Relaxed structures from a DFT study of P on Si's site next to interstitial H in SiC (P63mc)

They can include metastable forms and reference structures, such as a clean host or a free molecule. Learned potentials proposed many of the starting structures, and made any amorphous part.

A periodic cell (C80HPSi79), relaxed in HSE06:
161
Lattice="-6.1558 10.6622 0 7.6948 -2.6655 -10.0772 -12.3116 -5.3311 0" pbc="T T T"
Si -6.158 -0.001 -10.076
Si -3.077 -0.002 -10.071
Si 0.003 -0.002 -10.074
Si -4.619 2.667 -10.071
Si -1.535 2.669 -10.071
Si 1.545 2.667 -10.075
Si -3.079 5.332 -10.075
P -4.617 -6.219 -8.403
C -6.175 -5.319 -8.223
C -3.058 -5.32 -8.22
C -7.689 -2.673 -8.191
C -4.618 -2.673 -8.188
C -1.544 -2.677 -8.187
C 1.539 -2.667 -8.19
C 4.622 -2.662 -8.194
C -9.238 0.009 -8.191
C -6.158 -0.001 -8.187
C -3.078 -0.002 -8.185
C 0.003 -0.003 -8.187
C 3.091 -0.001 -8.193
C -10.772 2.643 -8.222
C -7.701 2.668 -8.186
C -4.62 2.667 -8.184
C -1.537 2.669 -8.185
C 1.543 2.666 -8.188
C -6.168 5.332 -8.186
C -3.08 5.334 -8.187
C 0.006 5.345 -8.189
Si -0.001 -3.555 -7.555
Si -7.697 -0.89 -7.56
Si -4.619 -0.891 -7.557
Si -1.539 -0.894 -7.559
Si 1.545 -0.89 -7.562
Si 4.623 -0.895 -7.55
Si -6.159 1.776 -7.555
Si -3.078 1.778 -7.558
Si 0.002 1.777 -7.56
Si 3.083 1.775 -7.56
Si -4.622 4.445 -7.557
Si -1.537 4.448 -7.56
Si 1.54 4.446 -7.56
Si -3.077 7.11 -7.559
Si -6.149 -3.555 -7.547
Si -3.086 -3.556 -7.545
Si -9.231 1.783 -7.546
Si -7.7 4.436 -7.544
Si -0.003 7.118 -7.549
H -10.768 4.445 -6.5
C -7.685 -6.22 -5.659
C -9.231 -3.555 -5.668
C -6.153 -3.56 -5.654
C -3.081 -3.56 -5.653
C -10.772 -0.886 -5.668
C -7.697 -0.89 -5.665
C -4.622 -0.893 -5.665
C -1.54 -0.891 -5.667
C 1.543 -0.889 -5.669
C -12.307 1.786 -5.658
C -9.237 1.782 -5.653
C -6.16 1.777 -5.661
C -3.08 1.776 -5.667
C 0.001 1.777 -5.669
C -4.618 4.444 -5.663
C -1.538 4.446 -5.668
C -6.154 7.108 -5.661
C -3.074 7.111 -5.666
C -7.699 4.444 -5.65
C -10.77 4.444 -5.421
Si -6.175 -5.32 -4.979
Si -7.695 -2.667 -5.04
Si -4.618 -2.667 -5.031
Si -1.538 -2.666 -5.039
Si -9.235 0 -5.04
Si -6.159 -0.002 -5.039
Si -3.082 -0.003 -5.049
Si 0.001 -0.001 -5.049
Si 3.082 -0.001 -5.046
Si -10.772 2.644 -4.978
Si -13.848 2.667 -5.033
Si -7.696 2.666 -5.028
Si -4.619 2.665 -5.043
Si -1.54 2.666 -5.049
Si 1.54 2.666 -5.048
Si -9.212 5.343 -4.975
Si -6.154 5.333 -5.034
Si -3.077 5.334 -5.044
Si 0.001 5.335 -5.046
Si -4.613 7.997 -5.042
C -9.227 -5.334 -3.163
C -10.77 -2.664 -3.164
C -7.693 -2.667 -3.153
C -12.31 0.007 -3.163
C -9.234 0.002 -3.153
C -6.159 -0.002 -3.15
C -3.086 -0.005 -3.167
C 0 -0.002 -3.165
C -4.621 2.664 -3.157
C -1.542 2.666 -3.165
C -3.076 5.335 -3.157
C -7.695 7.995 -3.152
C -4.613 7.996 -3.156
C -4.618 -2.667 -3.143
C -13.848 2.667 -3.146
C -10.772 2.651 -3.105
C -7.695 2.666 -3.141
C -12.324 5.339 -3.106
C -9.218 5.34 -3.103
C -6.153 5.333 -3.145
Si -10.765 -4.447 -2.546
Si -7.703 -4.438 -2.503
Si -12.312 -1.768 -2.546
Si -9.229 -1.774 -2.53
Si -6.158 -1.778 -2.516
Si -3.078 -1.777 -2.521
Si -13.849 0.888 -2.522
Si -10.773 0.879 -2.503
Si -7.696 0.887 -2.516
Si -4.619 0.887 -2.525
Si -1.549 0.883 -2.548
Si -15.389 3.555 -2.521
Si -12.314 3.553 -2.499
Si -9.23 3.553 -2.497
Si -6.154 3.555 -2.516
Si -3.083 3.557 -2.533
Si -10.772 6.223 -2.498
Si -7.684 6.226 -2.497
Si -4.613 6.221 -2.519
Si -6.154 8.881 -2.531
C -10.747 -4.457 -0.668
C -12.312 -1.748 -0.668
C -1.566 0.873 -0.67
C -9.228 -1.774 -0.646
C -6.158 -1.779 -0.621
C -13.85 0.891 -0.626
C -10.771 0.885 -0.613
C -7.698 0.888 -0.621
C -4.622 0.887 -0.629
C -15.387 3.554 -0.625
C -12.313 3.553 -0.61
C -9.231 3.555 -0.609
C -6.154 3.554 -0.621
C -3.084 3.558 -0.65
C -13.853 6.222 -0.613
C -10.772 6.22 -0.609
C -7.688 6.225 -0.609
C -4.612 6.222 -0.623
C -9.236 8.882 -0.625
C -6.154 8.88 -0.648
Si -10.787 -2.674 -0.058
Si 0 0.016 -0.06
Si -1.526 2.658 -0.061
Si -7.704 -2.663 -0.001
Si -12.313 0.001 -0.008
Si -9.236 -0.009 -0.002
Si -6.159 -0.001 -0.002
Si -3.083 -0.002 -0.015
Si -4.609 2.666 -0.009
Si -15.389 5.33 -0.007
Si -3.074 5.325 -0.009
Si -7.688 8.006 -0.003
Si -4.62 8.003 -0.008

A periodic cell (C80HPSi79, charge +1, net moment 1 μB), relaxed in HSE06:
161
Lattice="-6.1558 10.6622 0 7.6948 -2.6655 -10.0772 -12.3116 -5.3311 0" pbc="T T T"
C -6.169 -5.276 -8.186
C -3.056 -5.344 -8.213
C -7.639 -2.697 -8.171
C -4.672 -2.682 -8.186
C -1.553 -2.668 -8.19
C 1.535 -2.666 -8.191
C 4.623 -2.655 -8.191
C -9.227 -0.008 -8.19
C -6.156 0.004 -8.193
C -3.085 -0.011 -8.191
C -0.003 -0.002 -8.189
C 3.073 -0.001 -8.192
C -10.776 2.675 -8.19
C -7.692 2.663 -8.192
C -4.613 2.667 -8.192
C -1.535 2.663 -8.191
C 1.554 2.665 -8.189
C -6.151 5.331 -8.192
C -3.073 5.335 -8.192
C 0.003 5.332 -8.19
Si -4.598 -6.204 -7.556
P -6.147 -3.559 -7.566
Si -3.084 -3.577 -7.555
Si -0.004 -3.557 -7.559
Si -7.683 -0.877 -7.551
Si -4.627 -0.873 -7.552
Si -1.542 -0.892 -7.558
Si 1.531 -0.892 -7.558
Si 4.598 -0.887 -7.554
Si -9.23 1.779 -7.558
Si -6.153 1.783 -7.559
Si -3.077 1.775 -7.559
Si 0.004 1.774 -7.558
Si 3.076 1.763 -7.551
Si -7.682 4.437 -7.561
Si -4.611 4.445 -7.56
Si -1.537 4.442 -7.56
Si 1.541 4.443 -7.558
Si -3.079 7.111 -7.559
Si 0.002 7.109 -7.558
H -4.546 -4.483 -6.716
C -7.698 -6.22 -5.666
C -9.235 -3.557 -5.664
C -6.161 -3.551 -5.726
C -3.071 -3.555 -5.652
C -10.771 -0.889 -5.664
C -7.693 -0.885 -5.664
C -4.617 -0.884 -5.664
C -1.539 -0.888 -5.664
C 1.538 -0.889 -5.663
C -12.311 1.776 -5.664
C -9.231 1.777 -5.665
C -6.154 1.777 -5.665
C -3.077 1.777 -5.665
C 0.001 1.776 -5.665
C -10.767 4.437 -5.652
C -7.69 4.441 -5.664
C -4.615 4.443 -5.665
C -1.538 4.442 -5.665
C -6.154 7.107 -5.664
C -3.077 7.108 -5.665
Si -6.162 -5.35 -5.039
Si -7.715 -2.654 -5.045
Si -1.524 -2.659 -5.033
Si -4.603 -2.65 -5.038
Si -9.237 0.003 -5.039
Si -6.156 0.006 -5.035
Si -3.073 0.005 -5.038
Si 0 0.001 -5.039
Si 3.073 -0.003 -5.036
Si -10.771 2.65 -5.034
Si -7.692 2.664 -5.038
Si -4.615 2.667 -5.042
Si -1.539 2.666 -5.043
Si 1.534 2.667 -5.041
Si -9.218 5.323 -5.019
Si -6.15 5.331 -5.038
Si -3.077 5.331 -5.043
Si -0.001 5.329 -5.043
Si -4.615 7.995 -5.039
Si -1.54 7.991 -5.041
C -9.233 -5.332 -3.152
C -10.771 -2.667 -3.154
C -7.687 -2.669 -3.163
C -4.622 -2.668 -3.159
C -12.311 0 -3.153
C -9.233 0.001 -3.151
C -6.156 0.001 -3.15
C -13.85 2.667 -3.154
C -7.694 2.665 -3.15
C -4.617 2.665 -3.152
C -1.539 2.665 -3.153
C -12.311 5.338 -3.16
C -3.077 5.332 -3.154
C -3.078 0 -3.15
C -0.001 0 -3.15
C -10.771 2.663 -3.147
C -9.229 5.329 -3.141
C -6.153 5.331 -3.148
C -7.693 7.996 -3.147
C -4.616 7.995 -3.148
Si -10.773 -4.445 -2.523
Si -7.697 -4.443 -2.522
Si -12.311 -1.778 -2.529
Si -9.232 -1.777 -2.527
Si -6.156 -1.774 -2.521
Si -3.076 -1.776 -2.522
Si -13.851 0.889 -2.529
Si -10.774 0.885 -2.519
Si -7.695 0.889 -2.519
Si -4.617 0.89 -2.52
Si -1.538 0.89 -2.52
Si -15.39 3.553 -2.521
Si -12.311 3.554 -2.524
Si -9.231 3.55 -2.515
Si -6.155 3.554 -2.52
Si -3.079 3.554 -2.529
Si -10.77 6.219 -2.52
Si -7.689 6.219 -2.514
Si -4.613 6.218 -2.519
Si -6.153 8.886 -2.517
C -10.771 -4.446 -0.631
C -12.309 -1.778 -0.63
C -9.229 -1.778 -0.634
C -6.154 -1.777 -0.628
C -13.852 0.891 -0.632
C -10.778 0.884 -0.617
C -7.697 0.887 -0.624
C -4.618 0.889 -0.626
C -1.538 0.894 -0.617
C -15.388 3.554 -0.627
C -12.311 3.557 -0.629
C -9.235 3.551 -0.622
C -6.157 3.553 -0.625
C -3.081 3.554 -0.631
C -13.849 6.22 -0.629
C -10.771 6.221 -0.628
C -7.691 6.219 -0.621
C -4.609 6.216 -0.614
C -9.233 8.886 -0.627
C -6.154 8.886 -0.622
Si -12.309 -5.33 -0.003
Si -10.763 -2.671 -0.018
Si -7.691 -2.666 -0.004
Si -12.321 -0.003 -0.026
Si -9.234 -0.004 -0.003
Si -6.158 -0.001 -0.003
Si -3.08 0.001 -0.004
Si -16.926 2.667 -0.002
Si -13.85 2.671 -0.008
Si -10.774 2.666 -0.003
Si -7.696 2.664 -0.001
Si -4.622 2.663 -0.006
Si -1.542 2.675 -0.026
Si -15.387 5.331 -0.005
Si -12.309 5.334 -0.004
Si -9.232 5.33 -0.002
Si -6.154 5.328 -0.001
Si -3.068 5.326 -0.018
Si -10.771 7.998 -0.003
Si -7.693 7.997 -0.001
